Relaxed structures from a DFT study of the reaction Si-C + H2O → Si-OH + H-C of one molecule with one Si-C bond in amorphous SiOCN with 11% H (modelled as Si40O40N18C10H14)

They can include metastable forms, forms that only their symmetry keeps from distorting, and reference structures, such as a clean host or a free molecule. Many lattices were held, and may come from another functional. Learned potentials proposed many of the starting structures, and made any amorphous part.

A cell of the film with the gas or its products, at a minimum along the reaction's path (10 C, 16 H, 18 N, 41 O and 40 Si atoms), relaxed in r2SCAN+rVV10:
125
Lattice="11.2097 -0.1051 0.1623 -0.1026 11.5566 -0.0833 0.1609 -0.0828 11.475" pbc="T T T"
Si 4.478 4.339 0.163
Si 5.158 7.04 0.167
C 6.135 0.603 0.268
O 10.279 9.046 0.444
Si 0.54 9.83 0.439
O 11.147 1.184 0.522
Si 3.437 9.225 0.496
Si 8.238 7.203 0.592
N 1.816 8.693 0.617
C 6.71 6.158 0.732
Si 7.879 0.261 0.897
Si 4.376 0.505 0.954
O 4.464 8.13 1.133
O 8.698 1.641 1.275
H 10.748 3.877 1.254
O 3.83 10.565 1.336
H 1.634 8.118 1.44
H 2.236 3.271 1.641
Si 10.267 1.683 1.768
N 4.898 4.255 1.882
N 10.914 3.245 2.036
O 0.504 10.427 1.981
O 8.877 7.21 2.052
O 4.227 1.593 2.173
O 7.771 10.899 2.169
Si 6.18 5.338 2.285
O 2.532 3.322 2.564
N 7.667 4.647 2.833
H 2.23 4.161 2.988
Si 4.402 3.02 3.086
Si 8.74 5.985 3.094
N 10.467 0.747 3.182
O 10.183 5.357 3.3
Si 11.064 4.034 3.514
O 5.81 6.456 3.452
Si 10.868 10.714 3.466
O 6.862 8.905 3.555
Si 7.891 10.156 3.599
O 5.939 2.814 3.769
H 0.748 7.93 3.837
O 8.388 2.07 3.942
O 1.132 4.991 3.93
N 9.544 9.627 3.865
Si 7.423 3.376 3.982
Si 6.667 7.515 4.37
Si 9.837 1.616 4.494
C 8.406 6.891 4.594
O 10.747 2.952 4.678
O 0.56 10.938 4.713
C 0.279 7.706 4.806
C 3.6 3.302 4.941
Si 9.681 8.229 4.929
O 7.42 11.035 4.914
H 2.665 2.712 4.957
Si 0.6 5.915 5.257
H 4.301 2.695 5.54
N 7.875 4.059 5.492
H 0.793 8.358 5.529
O 5.876 7.832 5.743
Si 8.694 5.558 5.776
N 9.792 0.618 5.874
O 4.076 6.035 6.065
N 10.362 5.253 6.178
Si 8.197 0.193 6.3
Si 3.203 4.665 6.258
O 1.733 5.43 6.307
Si 11.293 -0.104 6.372
O 9.198 8.676 6.435
O 7.398 1.58 6.639
O 0.837 1.29 6.835
Si 4.862 7.22 6.844
Si 7.771 3.146 6.936
O 7.958 6.123 7.072
O 0.061 10.438 7.313
O 8.244 10.811 7.531
O 4.157 8.476 7.586
H 3.332 11.355 7.628
Si 10.509 4.481 7.71
O 3.324 3.946 7.761
H 1.598 7.673 7.792
Si 8.637 9.248 7.836
N 9.199 3.38 7.887
N 6.57 3.882 7.928
O 0.563 3.65 7.96
O 5.532 6.378 8.035
Si 6.9 5.558 8.139
Si 0.628 2.055 8.273
O 7.202 8.718 8.437
N 3.162 10.884 8.508
C 1.653 8.328 8.668
Si 0.304 9.578 8.734
O 10.565 5.709 8.81
Si 3.286 9.201 8.77
O 4.775 2.124 9.011
N 2.08 1.735 9.093
Si 3.326 2.933 9.059
C 9.817 8.697 9.187
Si 6.18 2.878 9.264
N 10.431 1.532 9.445
O 7.528 1.922 9.422
Si 9.034 2.606 9.447
C 7.773 6.182 9.576
Si 9.56 6.731 9.56
H 1.506 7.691 9.554
Si 7.055 7.859 9.801
Si 2.499 0.222 9.858
O 5.533 7.734 10.241
C 0.775 10.769 10.216
O 3.717 9.363 10.36
N 6.046 3.879 10.649
H 6.25 0.046 10.749
Si 10.685 0.345 10.697
N 8.854 3.783 10.735
C 3.137 3.552 10.837
Si 9.286 9.416 10.838
H 9.703 4.33 10.888
H 2.393 4.358 10.886
Si 7.451 4.873 10.866
N 9.068 11.106 11.045
O 3.439 0.633 11.169
O 9.712 6.509 11.204
N 7.883 8.527 11.22
H 2.7 2.653 11.272
O 4.221 5.818 11.383
H 6.397 1.594 11.519

A cell of the film with the gas or its products, at a minimum along the reaction's path (10 C, 16 H, 18 N, 41 O and 40 Si atoms), relaxed in r2SCAN+rVV10:
125
Lattice="11.2097 -0.1051 0.1623 -0.1026 11.5566 -0.0833 0.1609 -0.0828 11.475" pbc="T T T"
Si 4.409 4.412 0.144
Si 5.153 7.091 0.139
H 2.55 2.732 0.156
O 10.339 8.978 0.346
O 11.152 1.232 0.432
Si 3.445 9.284 0.41
Si 0.555 9.844 0.356
Si 4.563 0.386 0.505
Si 8.264 7.18 0.543
N 1.845 8.728 0.514
C 6.701 6.189 0.689
Si 7.93 0.208 0.784
H 0.172 3.789 1.083
O 4.492 8.227 1.078
O 8.713 1.617 1.183
O 3.796 10.667 1.198
H 1.661 8.076 1.276
O 4.791 1.613 1.529
Si 10.297 1.696 1.711
N 4.913 4.285 1.807
O 0.47 10.432 1.901
O 8.941 7.145 1.984
N 11.129 3.16 2.081
O 7.711 10.934 2.114
Si 6.177 5.368 2.234
Si 4.673 2.799 2.617
N 7.634 4.625 2.782
Si 8.772 5.928 3.034
N 10.408 0.727 3.117
H 2.751 1.776 3.073
O 3.177 2.627 3.231
O 10.197 5.266 3.248
O 5.745 6.462 3.387
Si 10.815 10.698 3.387
O 6.805 8.919 3.493
Si 7.836 10.174 3.537
Si 11.179 4.01 3.55
O 5.863 2.785 3.738
H 0.605 7.829 3.718
N 9.481 9.625 3.781
O 8.342 2.067 3.888
Si 7.377 3.365 3.937
O 1.126 4.987 4.132
Si 6.613 7.519 4.294
Si 9.797 1.601 4.435
C 8.346 6.877 4.494
O 0.515 10.927 4.63
O 10.704 2.921 4.66
C 0.177 7.719 4.724
H 3.601 4.309 4.763
Si 9.604 8.229 4.849
O 7.374 11.036 4.867
Si 0.452 5.972 5.306
N 7.741 4.059 5.444
H 0.737 8.414 5.365
H 2.894 3.005 5.715
Si 8.559 5.564 5.706
O 5.79 7.798 5.658
N 9.753 0.604 5.816
C 3.53 3.893 5.766
H 4.525 3.591 6.107
N 10.189 5.252 6.111
Si 11.251 -0.139 6.302
Si 8.158 0.192 6.256
O 9.106 8.679 6.346
O 3.553 6.602 6.482
O 7.34 1.573 6.589
O 1.353 5.706 6.628
O 0.816 1.203 6.832
Si 7.66 3.151 6.894
Si 2.872 5.159 6.888
Si 4.833 7.463 6.911
O 7.821 6.177 6.974
O 11.2 10.269 7.374
O 8.225 10.816 7.491
Si 10.4 4.474 7.619
H 1.743 7.876 7.569
O 4.438 8.839 7.65
H 3.622 -0.033 7.694
O 0.445 3.597 7.743
N 6.452 3.928 7.849
Si 8.64 9.25 7.779
N 9.073 3.398 7.85
O 5.468 6.441 7.979
Si 6.819 5.594 8.074
Si 0.52 2.056 8.198
N 3.031 11.021 8.342
O 2.982 4.509 8.41
O 7.218 8.726 8.407
C 1.759 8.413 8.523
Si 0.328 9.57 8.644
Si 3.33 9.382 8.703
O 10.518 5.649 8.761
O 4.548 2.361 8.957
N 1.932 1.876 9.123
C 9.845 8.656 9.104
Si 6.022 2.977 9.202
Si 3.103 3.129 9.301
H 1.653 7.657 9.315
N 10.319 1.539 9.376
O 7.357 1.983 9.357
Si 8.906 2.61 9.399
C 7.735 6.175 9.505
Si 9.537 6.692 9.494
Si 2.434 0.323 9.724
Si 7.063 7.86 9.76
C 0.778 10.801 10.124
O 5.539 7.77 10.209
H 6.593 0.263 10.347
O 3.764 9.486 10.287
Si 10.687 0.365 10.623
N 5.94 3.964 10.587
N 8.744 3.754 10.708
Si 7.389 4.891 10.81
Si 9.344 9.369 10.759
O 3.526 0.67 10.912
H 9.614 4.217 10.973
N 9.152 11.052 11
C 3.024 3.545 11.099
O 9.696 6.46 11.13
H 2.274 4.333 11.241
N 7.93 8.507 11.166
H 6.366 10.371 11.206
C 6.439 -0.085 11.372
O 4.173 5.898 11.395

A cell of the film after the reaction (10 C, 16 H, 18 N, 41 O and 40 Si atoms), relaxed in r2SCAN+rVV10:
125
Lattice="11.2097 -0.1051 0.1623 -0.1026 11.5566 -0.0833 0.1609 -0.0828 11.475" pbc="T T T"
Si 4.416 4.398 0.125
Si 5.153 7.074 0.12
H 2.558 2.72 0.167
O 10.318 8.973 0.345
O 11.124 1.204 0.422
Si 3.426 9.253 0.412
Si 0.544 9.823 0.35
Si 8.268 7.166 0.528
N 1.824 8.692 0.497
Si 4.503 0.379 0.571
C 6.708 6.176 0.674
Si 7.9 0.184 0.781
H 0.063 3.79 1.045
O 4.483 8.198 1.067
O 8.68 1.593 1.176
O 3.76 10.626 1.216
H 1.633 8.039 1.256
O 4.673 1.588 1.624
Si 10.262 1.664 1.697
N 4.935 4.276 1.777
O 0.468 10.408 1.894
N 11.045 3.154 2.045
O 8.942 7.126 1.971
O 7.711 10.894 2.103
Si 6.194 5.35 2.215
Si 4.62 2.831 2.641
N 7.649 4.603 2.77
Si 8.775 5.914 3.025
N 10.381 0.697 3.102
O 3.112 2.746 3.223
O 10.219 5.284 3.256
O 5.753 6.429 3.383
Si 10.818 10.678 3.379
Si 11.136 3.974 3.517
O 6.806 8.889 3.486
Si 7.84 10.141 3.528
O 5.835 2.801 3.743
H 2.746 3.496 3.712
H 0.605 7.785 3.676
N 9.487 9.595 3.772
O 8.304 2.028 3.88
Si 7.363 3.345 3.926
O 1.143 4.892 4.096
Si 6.613 7.493 4.29
Si 9.766 1.568 4.417
C 8.348 6.855 4.489
O 10.66 2.899 4.633
O 0.506 10.904 4.625
C 0.192 7.667 4.688
Si 9.618 8.199 4.837
H 3.947 4.462 4.86
O 7.376 11.004 4.858
Si 0.463 5.914 5.266
H 0.768 8.353 5.325
N 7.745 4.034 5.432
O 5.779 7.772 5.648
H 3.152 3.061 5.664
Si 8.569 5.535 5.693
N 9.746 0.585 5.808
C 3.723 3.981 5.815
N 10.201 5.215 6.09
Si 8.155 0.164 6.247
Si 11.146 11.405 6.209
H 4.678 3.704 6.271
O 9.134 8.647 6.339
O 3.51 6.663 6.543
O 7.336 1.546 6.582
O 1.374 5.634 6.574
O 0.813 1.193 6.821
Si 7.664 3.124 6.881
Si 2.901 5.18 6.91
Si 4.841 7.474 6.924
O 7.842 6.148 6.968
O 11.197 10.262 7.372
H 1.754 7.895 7.536
O 8.226 10.785 7.478
Si 10.401 4.45 7.608
H 3.618 -0.028 7.711
O 0.443 3.579 7.75
O 4.474 8.853 7.671
N 9.074 3.375 7.838
N 6.461 3.905 7.84
Si 8.651 9.223 7.765
O 5.474 6.409 7.95
Si 6.83 5.571 8.061
Si 0.516 2.035 8.194
O 2.965 4.494 8.414
O 7.226 8.69 8.383
N 3.032 11.018 8.357
C 1.767 8.409 8.501
Si 0.329 9.558 8.637
O 10.519 5.639 8.735
Si 3.337 9.379 8.706
O 4.541 2.349 8.95
N 1.923 1.86 9.127
C 9.849 8.638 9.098
Si 6.022 2.955 9.192
O 7.355 1.958 9.347
Si 3.094 3.11 9.305
H 1.663 7.636 9.277
N 10.312 1.513 9.363
Si 8.903 2.586 9.386
C 7.739 6.156 9.494
Si 9.541 6.679 9.48
Si 2.421 0.309 9.739
Si 7.065 7.84 9.746
C 0.764 10.781 10.121
O 5.539 7.753 10.189
O 3.754 9.467 10.292
H 6.518 0.311 10.397
Si 10.665 0.341 10.611
N 5.945 3.946 10.572
N 8.747 3.734 10.693
Si 9.331 9.358 10.747
Si 7.394 4.871 10.797
O 3.496 0.655 10.939
H 9.618 4.201 10.945
N 9.118 11.038 10.98
C 3.026 3.528 11.1
O 9.701 6.445 11.116
H 2.279 4.319 11.246
N 7.923 8.488 11.151
H 6.301 10.393 11.209
C 6.386 -0.066 11.416
O 4.178 5.88 11.362

A cell of the film with the gas or its products, at a minimum along the reaction's path (10 C, 16 H, 18 N, 41 O and 40 Si atoms), relaxed in r2SCAN+rVV10:
125
Lattice="11.2097 -0.1051 0.1623 -0.1026 11.5566 -0.0833 0.1609 -0.0828 11.475" pbc="T T T"
H 6.244 1.764 0.206
Si 4.389 4.324 0.16
Si 5.103 7.024 0.174
C 6.146 0.68 0.387
O 0.007 1.175 0.372
O 10.241 9.016 0.478
Si 3.418 9.236 0.515
Si 0.511 9.79 0.471
Si 8.156 7.196 0.616
N 1.807 8.677 0.643
C 6.64 6.133 0.748
Si 7.918 0.285 0.979
Si 4.335 0.522 0.965
H 0.427 3.59 1.004
O 4.467 8.153 1.134
O 8.817 1.637 1.319
O 3.81 10.58 1.358
H 1.644 8.087 1.462
Si 10.409 1.631 1.793
N 0.092 3.18 1.872
N 4.809 4.22 1.895
O 0.478 10.38 2.021
O 8.733 7.226 2.096
O 4.066 1.648 2.16
O 7.777 10.892 2.23
Si 6.099 5.326 2.306
N 7.56 4.605 2.874
O 10.101 5.207 2.922
Si 4.398 2.995 3.082
Si 8.705 5.925 3.063
N 10.458 0.705 3.224
Si 11.118 4.053 3.385
O 5.759 6.447 3.468
Si 10.858 10.675 3.516
O 6.864 8.869 3.616
Si 7.892 10.12 3.65
O 8.292 1.993 3.945
O 5.843 2.828 3.929
O 1.025 5.119 3.865
N 9.539 9.584 3.917
Si 7.403 3.343 4.024
H 0.818 7.949 4.007
H 2.164 3.198 4.198
Si 6.664 7.46 4.398
Si 9.789 1.62 4.479
O 10.612 3.02 4.548
C 3.186 3.307 4.56
C 8.427 6.806 4.596
O 0.545 10.921 4.763
C 0.274 7.673 4.922
Si 9.68 8.171 4.968
O 7.406 11.001 4.958
H 3.36 2.359 5.115
Si 0.588 5.852 5.293
H 5.278 3.544 5.369
N 7.89 3.984 5.537
H 0.712 8.3 5.713
Si 8.689 5.504 5.809
O 5.869 7.737 5.772
N 9.768 0.643 5.884
O 5.039 4.211 6.046
O 3.71 6.252 6.091
Si 3.245 4.611 6.154
N 10.334 5.21 6.222
Si 8.192 0.17 6.33
O 1.649 5.167 6.286
Si 11.262 -0.097 6.403
O 9.143 8.613 6.459
O 7.381 1.546 6.698
Si 4.765 7.202 6.836
O 0.78 1.309 6.872
H 5.534 3.998 6.922
Si 7.823 3.091 6.997
O 7.921 6.088 7.079
O 0.017 10.44 7.346
O 4.225 8.5 7.649
O 8.262 10.786 7.555
H 3.257 11.336 7.628
O 3.248 3.846 7.701
Si 10.514 4.471 7.767
H 1.631 7.665 7.762
Si 8.617 9.214 7.86
N 9.202 3.362 7.965
N 6.591 3.842 7.982
O 5.439 6.239 7.953
O 0.53 3.641 8.104
Si 6.87 5.559 8.157
Si 0.592 2.039 8.333
O 7.17 8.701 8.452
N 3.146 10.872 8.52
C 1.657 8.307 8.65
Si 0.288 9.543 8.747
O 10.534 5.716 8.847
Si 3.287 9.196 8.786
O 4.75 2.105 9.009
Si 3.279 2.903 9.03
N 2.048 1.687 9.118
C 9.79 8.672 9.22
Si 6.15 2.835 9.321
N 10.401 1.505 9.511
O 7.508 1.902 9.478
Si 9.017 2.591 9.528
H 1.511 7.646 9.519
C 7.722 6.173 9.596
Si 9.518 6.716 9.602
Si 7.006 7.853 9.816
Si 2.476 0.191 9.875
O 5.476 7.668 10.218
C 0.757 10.71 10.229
O 3.704 9.374 10.382
Si 10.671 0.29 10.723
N 5.984 3.872 10.67
H 6.287 0.169 10.845
C 3.075 3.552 10.797
N 8.79 3.765 10.802
H 2.358 4.383 10.818
Si 7.395 4.861 10.893
Si 9.248 9.394 10.873
H 9.638 4.231 11.127
N 9.046 11.085 11.096
O 3.443 0.623 11.162
O 9.633 6.498 11.248
N 7.821 8.523 11.235
H 2.61 2.697 11.288
O 4.146 5.814 11.445

A cell of the film with the gas or its products, at a minimum along the reaction's path (10 C, 16 H, 18 N, 41 O and 40 Si atoms), relaxed in r2SCAN+rVV10:
125
Lattice="11.2097 -0.1051 0.1623 -0.1026 11.5566 -0.0833 0.1609 -0.0828 11.475" pbc="T T T"
O 4.055 5.966 0.035
H 2.574 2.735 0.239
Si 5.189 7.082 0.246
Si 4.454 4.396 0.275
O 11.181 1.211 0.549
O 10.374 8.981 0.469
Si 3.487 9.287 0.542
Si 0.596 9.839 0.476
N 1.886 8.721 0.628
Si 4.58 0.405 0.673
Si 8.292 7.176 0.656
C 6.733 6.18 0.806
Si 7.956 0.195 0.899
H 0.088 3.817 1.145
O 4.538 8.222 1.188
O 8.734 1.606 1.29
O 3.829 10.663 1.342
H 1.7 8.063 1.385
O 4.796 1.647 1.676
Si 10.313 1.682 1.816
N 4.936 4.279 1.944
O 0.52 10.428 2.019
N 11.102 3.174 2.149
O 8.958 7.161 2.102
O 7.771 10.914 2.225
Si 6.2 5.365 2.36
H 2.315 2.285 2.844
Si 4.674 2.805 2.82
N 7.668 4.634 2.901
Si 8.795 5.942 3.149
N 10.45 0.724 3.226
O 10.222 5.282 3.356
O 5.795 6.472 3.512
Si 10.876 10.702 3.506
C 3.069 2.445 3.625
Si 11.189 4.012 3.615
O 6.863 8.918 3.614
Si 7.9 10.166 3.652
O 5.917 2.804 3.9
H 0.707 7.857 3.861
N 9.547 9.62 3.903
O 8.39 2.069 3.992
Si 7.432 3.372 4.055
O 1.173 4.979 4.145
H 3.171 1.494 4.165
H 2.735 3.206 4.323
Si 6.665 7.523 4.419
Si 9.845 1.604 4.542
C 8.4 6.881 4.622
O 10.75 2.93 4.746
C 0.254 7.699 4.849
O 0.569 10.934 4.752
Si 9.674 8.221 4.968
O 7.434 11.035 4.977
Si 0.536 5.927 5.369
H 0.792 8.375 5.53
N 7.824 4.057 5.562
Si 8.641 5.56 5.823
O 5.835 7.818 5.778
N 9.806 0.615 5.93
O 3.823 4.215 5.973
N 10.276 5.244 6.225
Si 0.095 -0.021 6.259
Si 8.215 0.189 6.367
H 4.55 3.704 6.357
O 9.181 8.67 6.467
O 1.498 5.537 6.611
O 7.394 1.569 6.704
O 3.544 6.728 6.68
O 0.859 1.223 6.95
Si 7.721 3.146 7.006
Si 3.031 5.205 6.988
Si 4.896 7.513 7.048
O 7.907 6.16 7.102
O 0.041 10.389 7.336
O 8.277 10.807 7.599
Si 10.455 4.475 7.743
H 1.815 7.905 7.669
O 4.537 8.883 7.811
H 3.699 -0.012 7.856
O 0.491 3.609 7.917
N 6.484 3.914 7.943
Si 8.697 9.243 7.892
N 9.121 3.407 7.975
O 5.521 6.419 8.051
Si 6.876 5.583 8.178
Si 0.566 2.058 8.327
O 3.086 4.476 8.465
O 7.272 8.707 8.51
N 3.075 11.032 8.474
C 1.819 8.425 8.632
Si 3.389 9.399 8.838
Si 0.379 9.574 8.762
O 10.574 5.672 8.864
O 4.603 2.338 9.066
N 1.979 1.875 9.247
C 9.896 8.654 9.224
Si 6.072 2.966 9.317
Si 3.161 3.117 9.403
H 1.714 7.656 9.412
N 10.362 1.531 9.494
O 7.41 1.981 9.47
Si 8.957 2.608 9.521
C 7.777 6.163 9.62
Si 9.581 6.695 9.611
Si 2.473 0.324 9.861
Si 7.103 7.85 9.869
C 0.818 10.795 10.244
O 5.575 7.75 10.307
O 3.812 9.495 10.421
H 6.596 0.298 10.497
Si 10.718 0.352 10.736
N 5.983 3.951 10.702
N 8.79 3.752 10.829
Si 7.428 4.883 10.931
Si 9.381 9.364 10.875
O 3.552 0.673 11.058
H 9.656 4.225 11.088
N 9.176 11.045 11.105
C 3.068 3.549 11.196
O 9.732 6.458 11.249
H 2.322 4.343 11.329
N 7.964 8.5 11.272
H 6.368 10.386 11.322
C 6.453 -0.072 11.517

A cell of the film after the reaction (10 C, 16 H, 18 N, 41 O and 40 Si atoms), relaxed in r2SCAN+rVV10:
125
Lattice="11.2097 -0.1051 0.1623 -0.1026 11.5566 -0.0833 0.1609 -0.0828 11.475" pbc="T T T"
O 4.084 5.969 0.058
H 2.615 2.726 0.252
Si 4.486 4.399 0.28
Si 5.216 7.087 0.278
O 0.005 1.357 0.409
O 10.408 8.984 0.474
Si 3.517 9.289 0.537
Si 0.622 9.853 0.489
Si 4.646 0.392 0.619
Si 8.325 7.188 0.678
N 1.913 8.741 0.655
C 6.767 6.189 0.827
Si 7.992 0.208 0.907
H 0.076 3.88 1.227
O 4.55 8.223 1.214
O 8.766 1.621 1.312
O 3.883 10.672 1.316
H 1.736 8.109 1.436
O 4.913 1.646 1.601
Si 10.345 1.709 1.845
N 4.976 4.275 1.949
O 0.529 10.439 2.033
O 9.002 7.164 2.12
N 11.122 3.204 2.217
O 7.774 10.94 2.241
Si 6.239 5.363 2.37
Si 4.754 2.767 2.767
H 2.599 1.649 2.852
N 7.71 4.638 2.918
Si 8.829 5.954 3.174
N 10.485 0.744 3.251
O 10.27 5.321 3.41
C 3.103 2.378 3.494
H 2.474 3.27 3.513
O 5.814 6.466 3.519
Si 10.884 10.711 3.521
O 6.866 8.929 3.625
Si 11.199 4.031 3.697
Si 7.897 10.185 3.666
H 0.658 7.84 3.845
O 5.958 2.782 3.878
N 9.544 9.641 3.913
O 8.424 2.079 4.018
Si 7.459 3.376 4.073
O 1.184 4.985 4.283
Si 6.675 7.528 4.424
H 3.165 1.963 4.502
Si 9.87 1.607 4.573
C 8.408 6.895 4.636
O 10.767 2.935 4.811
O 0.579 10.927 4.766
C 0.239 7.738 4.856
Si 9.663 8.249 4.985
O 7.435 11.047 4.996
H 2.843 3.938 5.134
Si 0.51 6.001 5.453
H 0.804 8.438 5.487
N 7.824 4.071 5.579
Si 8.624 5.581 5.847
O 5.859 7.803 5.791
N 9.818 0.606 5.949
O 3.23 3.856 6.016
Si 0.107 -0.028 6.274
N 10.258 5.272 6.259
Si 8.221 0.201 6.386
O 3.725 6.428 6.509
O 9.17 8.693 6.484
O 7.41 1.584 6.719
O 1.434 5.762 6.768
O 0.876 1.216 6.954
Si 7.726 3.16 7.026
Si 2.91 5.1 6.994
Si 4.894 7.406 7.018
O 7.88 6.187 7.114
O 0.06 10.383 7.348
O 8.282 10.827 7.624
H 1.758 7.826 7.746
O 4.417 8.766 7.735
H 3.649 -0.072 7.786
Si 10.464 4.482 7.764
O 0.523 3.619 7.885
Si 8.692 9.261 7.915
N 9.144 3.403 7.982
N 6.522 3.933 7.986
O 5.54 6.457 8.14
Si 6.884 5.597 8.217
Si 0.6 2.068 8.322
O 3.119 4.469 8.489
O 7.269 8.738 8.544
N 3.092 10.992 8.463
C 1.791 8.395 8.681
Si 3.37 9.35 8.827
Si 0.38 9.577 8.781
O 10.586 5.659 8.903
O 4.646 2.327 9.098
N 2.017 1.866 9.235
C 9.9 8.666 9.238
Si 6.107 2.971 9.337
Si 3.205 3.099 9.41
N 10.403 1.551 9.509
O 7.444 1.983 9.494
Si 8.986 2.615 9.532
H 1.675 7.671 9.5
C 7.804 6.183 9.643
Si 9.601 6.704 9.632
Si 2.507 0.31 9.843
Si 7.124 7.867 9.896
C 0.846 10.807 10.259
O 5.604 7.773 10.352
O 3.821 9.469 10.406
H 6.675 0.242 10.455
N 6.018 3.961 10.721
Si 10.762 0.378 10.759
N 8.823 3.765 10.838
Si 7.461 4.894 10.946
Si 9.408 9.377 10.893
O 3.598 0.66 11.029
H 9.691 4.247 11.077
N 9.226 11.061 11.132
C 3.104 3.54 11.204
H 2.349 4.326 11.333
O 9.763 6.47 11.269
N 7.994 8.514 11.301
H 6.44 10.356 11.326
C 6.514 -0.101 11.481

A cell of the film with the gas or its products, at a minimum along the reaction's path (10 C, 16 H, 18 N, 41 O and 40 Si atoms), relaxed in r2SCAN+rVV10:
125
Lattice="11.2097 -0.1051 0.1623 -0.1026 11.5566 -0.0833 0.1609 -0.0828 11.475" pbc="T T T"
H 6.245 1.828 0.129
Si 4.452 4.354 0.117
Si 5.15 7.083 0.154
C 6.151 0.747 0.321
O -0.006 1.307 0.317
O 10.248 9.105 0.426
Si 3.424 9.276 0.44
Si 0.52 9.87 0.413
Si 8.216 7.254 0.567
N 1.805 8.74 0.591
C 6.689 6.194 0.706
Si 7.918 0.364 0.917
Si 4.349 0.578 0.913
H 0.302 3.76 0.992
O 4.453 8.19 1.095
O 8.798 1.718 1.276
O 3.838 10.622 1.277
H 1.643 8.195 1.44
Si 10.386 1.726 1.751
N 0.027 3.298 1.855
N 4.859 4.275 1.854
O 8.838 7.252 2.032
O 0.499 10.456 1.964
O 4.085 1.707 2.119
O 7.786 10.966 2.163
Si 6.155 5.384 2.259
N 7.627 4.68 2.813
Si 8.749 5.999 3.049
Si 4.497 3.04 3.056
O 10.168 5.309 3.132
N 10.484 0.783 3.168
Si 11.18 4.096 3.43
O 5.797 6.511 3.409
O 6.878 8.945 3.548
Si 10.874 10.752 3.456
Si 7.901 10.201 3.586
O 5.946 2.835 3.809
O 8.39 2.114 3.903
O 1.15 5.114 3.891
H 0.781 8.01 3.876
N 9.549 9.667 3.855
Si 7.444 3.423 3.975
Si 6.673 7.543 4.345
H 2.349 3.059 4.408
Si 9.851 1.686 4.452
O 10.747 3.034 4.59
C 3.391 3.314 4.644
C 8.428 6.907 4.559
O 0.56 10.99 4.706
C 0.285 7.758 4.824
Si 9.683 8.264 4.915
O 7.417 11.089 4.887
H 3.746 2.428 5.203
Si 0.626 5.956 5.238
N 7.897 4.099 5.476
H 0.764 8.404 5.576
O 5.85 7.828 5.704
N 9.784 0.697 5.839
Si 8.724 5.593 5.755
O 4.146 5.936 5.992
Si 3.199 4.609 6.127
N 10.387 5.29 6.163
Si 11.279 -0.017 6.344
Si 8.195 0.252 6.268
O 1.764 5.432 6.275
O 9.166 8.71 6.412
O 7.396 1.634 6.617
O 0.815 1.392 6.79
Si 4.824 7.188 6.792
Si 7.784 3.191 6.923
O 7.997 6.157 7.057
O 3.342 3.702 7.506
O 4.087 8.454 7.499
O 11.215 10.444 7.463
O 8.235 10.865 7.495
H 3.277 11.364 7.568
Si 10.517 4.536 7.704
H 1.51 7.742 7.739
Si 8.607 9.3 7.809
N 9.213 3.43 7.876
N 6.584 3.928 7.91
O 0.575 3.723 8.004
O 5.563 6.43 7.991
Si 6.917 5.604 8.107
Si 0.628 2.111 8.256
O 7.17 8.777 8.414
N 3.167 10.896 8.46
C 1.575 8.417 8.595
Si 3.247 9.202 8.696
Si 0.254 9.661 8.698
O 10.577 5.781 8.793
H 2.033 5.812 8.937
O 2.981 6.004 8.929
N 2.079 1.734 9.047
O 4.806 2.126 8.982
Si 3.344 2.911 8.956
Si 6.187 2.916 9.236
C 9.781 8.764 9.168
N 10.434 1.586 9.433
O 7.538 1.97 9.405
Si 9.04 2.661 9.44
Si 9.55 6.791 9.543
H 1.416 7.812 9.498
C 7.77 6.233 9.553
Si 2.494 0.231 9.81
Si 7.031 7.903 9.768
H 3.275 6.066 9.855
O 5.51 7.737 10.208
C 0.761 10.802 10.185
O 3.684 9.36 10.296
N 6.033 3.931 10.615
Si 10.686 0.389 10.672
C 3.148 3.555 10.744
N 8.836 3.828 10.729
H 6.286 0.227 10.782
H 2.37 4.324 10.822
Si 7.441 4.922 10.837
Si 9.251 9.479 10.823
H 9.689 4.311 11.014
N 9.058 11.174 11.038
O 3.452 0.654 11.105
H 2.744 2.663 11.221
O 9.697 6.575 11.186
N 7.848 8.579 11.197
O 4.195 5.854 11.405
